Relaxed surfaces of Ti5B8Pt2 (Immm)

Miller indices refer to the conventional cell with roughly a = 3.0 Å, b = 3.2 Å, c = 30.1 Å. A slab's termination, or an adsorbate's site, needn't be the most stable one. Unless it was free, the lattice is the bulk crystal's, which may come from another functional.

A (001) slab (8 B, 2 Pt and 5 Ti atoms), relaxed in r2SCAN:
15
Lattice="3.0457 0 0 0 3.2534 0 0 0 27.9398" pbc="T T F"
Pt 0 0 7.352
Ti 1.523 1.627 8.792
B 0 0 9.623
B 1.523 0 10.476
Ti 0 1.627 11.342
B 1.523 0 12.234
B 0 0 13.098
Ti 1.523 1.627 13.97
B 0 0 14.841
B 1.523 0 15.706
Ti 0 1.627 16.598
B 1.523 0 17.464
B 0 0 18.317
Ti 1.523 1.627 19.148
Pt 0 0 20.588

A (001) slab with H added as an adsorbate (32 B, 1 H, 8 Pt and 20 Ti atoms), relaxed in r2SCAN with the first 32 atoms held:
61
Lattice="0 6.5069 0 -6.0914 -3.2534 0 0 0 27.9398" pbc="T T F"
Pt -3.046 0 6.102
Pt 0 0 6.102
Pt -3.046 3.253 6.102
Pt 0 3.253 6.102
Ti -4.569 -1.627 7.542
Ti -4.569 1.627 7.542
Ti -1.523 1.627 7.542
Ti -1.523 4.88 7.542
B -3.046 0 8.373
B 0 0 8.373
B -3.046 3.253 8.373
B 0 3.253 8.373
B -4.569 0 9.226
B -1.523 0 9.226
B -4.569 3.253 9.226
B -1.523 3.253 9.226
Ti -3.046 -1.627 10.092
Ti -3.046 1.627 10.092
Ti 0 1.627 10.092
Ti 0 4.88 10.092
B -4.569 0 10.984
B -1.523 0 10.984
B -4.569 3.253 10.984
B -1.523 3.253 10.984
B -3.046 0 11.848
B 0 0 11.848
B -3.046 3.253 11.848
B 0 3.253 11.848
Ti -4.569 -1.627 12.72
Ti -4.569 1.627 12.72
Ti -1.523 1.627 12.72
Ti -1.523 4.88 12.72
B -3.046 0 13.592
B 0 0 13.59
B -3.045 3.253 13.592
B 0 3.253 13.59
B -4.569 0 14.458
B -1.524 0 14.455
B -4.568 3.253 14.455
B -1.522 3.253 14.458
Ti 0 1.625 15.349
Ti 0 4.88 15.349
Ti -3.046 -1.627 15.353
Ti -3.046 1.626 15.354
B -4.57 -0.001 16.217
B -1.524 0 16.207
B -4.568 3.253 16.206
B -1.522 3.253 16.217
B -3.048 -0.001 17.072
B -3.044 3.253 17.072
B 0 3.252 17.069
B 0 6.506 17.066
Ti -4.584 -1.64 17.898
Ti -4.584 1.639 17.898
Ti -1.509 1.613 17.898
Ti -1.509 4.892 17.897
Pt -3.048 -0.001 19.327
Pt -3.045 3.253 19.327
Pt -0.001 3.254 19.334
Pt -0.002 -0.001 19.425
H -0.002 0.006 21.02

A (001) slab with H added as an adsorbate (32 B, 1 H, 8 Pt and 20 Ti atoms), relaxed in r2SCAN with the first 32 atoms held:
61
Lattice="0 6.5069 0 -6.0914 -3.2534 0 0 0 27.9398" pbc="T T F"
Pt -3.046 0 6.102
Pt 0 0 6.102
Pt -3.046 3.253 6.102
Pt 0 3.253 6.102
Ti -4.569 -1.627 7.542
Ti -4.569 1.627 7.542
Ti -1.523 1.627 7.542
Ti -1.523 4.88 7.542
B -3.046 0 8.373
B 0 0 8.373
B -3.046 3.253 8.373
B 0 3.253 8.373
B -4.569 0 9.226
B -1.523 0 9.226
B -4.569 3.253 9.226
B -1.523 3.253 9.226
Ti -3.046 -1.627 10.092
Ti -3.046 1.627 10.092
Ti 0 1.627 10.092
Ti 0 4.88 10.092
B -4.569 0 10.984
B -1.523 0 10.984
B -4.569 3.253 10.984
B -1.523 3.253 10.984
B -3.046 0 11.848
B 0 0 11.848
B -3.046 3.253 11.848
B 0 3.253 11.848
Ti -4.569 -1.627 12.72
Ti -4.569 1.627 12.72
Ti -1.523 1.627 12.72
Ti -1.523 4.88 12.72
B -3.046 0 13.59
B 0 0 13.591
B -3.045 3.253 13.591
B 0 3.253 13.59
B -4.569 0 14.453
B -1.524 0 14.457
B -4.569 3.253 14.457
B -1.522 3.253 14.457
Ti -3.046 1.629 15.35
Ti 0 1.625 15.35
Ti -3.046 4.878 15.35
Ti 0 4.882 15.35
B -4.569 0 16.209
B -1.526 0 16.212
B -4.569 3.253 16.212
B -1.519 3.253 16.212
B -3.043 0 17.063
B -0.012 0 17.076
B -3.034 3.253 17.076
B -0.003 3.253 17.063
Ti -4.569 -1.619 17.878
Ti -4.569 1.619 17.878
Ti -1.523 1.627 17.911
Ti -1.523 4.88 17.911
Pt -6.077 0 19.331
Pt -3.06 0 19.331
Pt -5.98 3.253 19.369
Pt -3.157 3.253 19.369
H -4.569 3.253 20.535

A (001) slab with OH added as an adsorbate (32 B, 1 H, 1 O, 8 Pt and 20 Ti atoms), relaxed in r2SCAN with the first 32 atoms held:
62
Lattice="0 6.5069 0 -6.0914 -3.2534 0 0 0 27.9398" pbc="T T F"
Pt -3.046 0 6.102
Pt 0 0 6.102
Pt -3.046 3.253 6.102
Pt 0 3.253 6.102
Ti -4.569 -1.627 7.542
Ti -4.569 1.627 7.542
Ti -1.523 1.627 7.542
Ti -1.523 4.88 7.542
B -3.046 0 8.373
B 0 0 8.373
B -3.046 3.253 8.373
B 0 3.253 8.373
B -4.569 0 9.226
B -1.523 0 9.226
B -4.569 3.253 9.226
B -1.523 3.253 9.226
Ti -3.046 -1.627 10.092
Ti -3.046 1.627 10.092
Ti 0 1.627 10.092
Ti 0 4.88 10.092
B -4.569 0 10.984
B -1.523 0 10.984
B -4.569 3.253 10.984
B -1.523 3.253 10.984
B -3.046 0 11.848
B 0 0 11.848
B -3.046 3.253 11.848
B 0 3.253 11.848
Ti -4.569 -1.627 12.72
Ti -4.569 1.627 12.72
Ti -1.523 1.627 12.72
Ti -1.523 4.88 12.72
B -3.046 0 13.592
B 0 0 13.588
B -3.046 3.254 13.592
B 0 3.254 13.588
B -4.573 0.002 14.456
B -1.519 -0.002 14.456
B -4.573 3.251 14.456
B -1.519 3.255 14.456
Ti -3.048 1.627 15.345
Ti -3.044 4.88 15.341
Ti 0 1.627 15.356
Ti 0 4.88 15.353
B -4.57 0.005 16.21
B -1.522 -0.007 16.209
B -4.57 3.248 16.21
B -1.522 3.26 16.209
B -3.046 -0.004 17.051
B -3.046 3.257 17.051
B 0 3.265 17.1
B 0 6.495 17.1
Ti -1.573 1.627 17.848
Ti -4.514 -1.627 17.855
Ti -4.605 1.627 17.911
Ti -1.495 4.88 17.909
Pt -3.042 0.024 19.318
Pt -0.01 0.154 19.331
Pt -0.01 3.099 19.331
Pt -3.042 3.23 19.318
O -6.078 -1.627 20.943
H -0.85 1.627 21.375

A (001) slab with OH added as an adsorbate (32 B, 1 H, 1 O, 8 Pt and 20 Ti atoms), relaxed in r2SCAN with the first 32 atoms held:
62
Lattice="0 6.5069 0 -6.0914 -3.2534 0 0 0 27.9398" pbc="T T F"
Pt -3.046 0 6.102
Pt 0 0 6.102
Pt -3.046 3.253 6.102
Pt 0 3.253 6.102
Ti -4.569 -1.627 7.542
Ti -4.569 1.627 7.542
Ti -1.523 1.627 7.542
Ti -1.523 4.88 7.542
B -3.046 0 8.373
B 0 0 8.373
B -3.046 3.253 8.373
B 0 3.253 8.373
B -4.569 0 9.226
B -1.523 0 9.226
B -4.569 3.253 9.226
B -1.523 3.253 9.226
Ti -3.046 -1.627 10.092
Ti -3.046 1.627 10.092
Ti 0 1.627 10.092
Ti 0 4.88 10.092
B -4.569 0 10.984
B -1.523 0 10.984
B -4.569 3.253 10.984
B -1.523 3.253 10.984
B -3.046 0 11.848
B 0 0 11.848
B -3.046 3.253 11.848
B 0 3.253 11.848
Ti -4.569 -1.627 12.72
Ti -4.569 1.627 12.72
Ti -1.523 1.627 12.72
Ti -1.523 4.88 12.72
B -3.046 0 13.592
B 0 0 13.589
B -3.046 3.253 13.593
B 0 3.253 13.591
B -4.571 0 14.457
B -1.52 0 14.455
B -4.571 3.253 14.456
B -1.521 3.253 14.457
Ti -3.046 -1.626 15.347
Ti -3.046 1.626 15.347
Ti 0 1.625 15.352
Ti 0 4.882 15.352
B -4.567 0 16.215
B -1.521 0 16.207
B -4.57 3.253 16.208
B -1.524 3.253 16.216
B -6.09 -3.253 17.092
B -3.043 0 17.06
B -3.05 3.253 17.064
B 0 3.253 17.077
Ti -4.573 -1.638 17.889
Ti -4.573 1.638 17.889
Ti -1.517 1.612 17.89
Ti -1.517 4.894 17.89
Pt -6.087 0 19.328
Pt -3.083 0 19.321
Pt -2.999 3.253 19.318
Pt -0.017 0 19.379
O -6.032 3.253 21.321
H -0.824 0 21.709
